Relaxed crystal structures

CaCo2Si2 (I4/mmm), relaxed in PBEsol:
{"group": "I4/mmm", "cell": {"a": 3.844, "c": 9.817}, "sites": [["Ca", "2a", 0, 0, 0], ["Co", "4d", 0, 0.5, 0.25], ["Si", "4e", 0, 0, 0.3682]]}

CaRh2Si2 (I4/mmm), relaxed in PBEsol:
{"group": "I4/mmm", "cell": {"a": 4.048, "c": 9.958}, "sites": [["Ca", "2a", 0, 0, 0], ["Rh", "4d", 0, 0.5, 0.25], ["Si", "4e", 0, 0, 0.3737]]}

CaAg2Si2 (I4/mmm), relaxed in r2SCAN:
{"group": "I4/mmm", "cell": {"a": 4.251, "c": 10.55}, "sites": [["Ca", "2a", 0, 0, 0], ["Ag", "4d", 0, 0.5, 0.25], ["Si", "4e", 0, 0, 0.3918]]}

CaAg2Si2 (P4/nmm), relaxed in r2SCAN:
{"group": "P4/nmm", "origin": 2, "cell": {"a": 4.207, "c": 10.896}, "sites": [["Ca", "2c", 0.25, 0.25, 0.2544], ["Si", "2a", 0.75, 0.25, 0], ["Ag", "2b", 0.75, 0.25, 0.5], ["Si", "2c", 0.25, 0.25, 0.6368], ["Ag", "2c", 0.25, 0.25, 0.8628]]}

CaAg2Si2 (Pmma), relaxed in r2SCAN:
{"group": "Pmma", "cell": {"a": 4.213, "b": 4.253, "c": 10.67}, "sites": [["Ca", "2f", 0.25, 0.5, 0.8356], ["Si", "2e", 0.25, 0, 0.0536], ["Si", "2e", 0.25, 0, 0.2709], ["Ag", "2f", 0.25, 0.5, 0.4042], ["Ag", "2e", 0.25, 0, 0.5969]]}
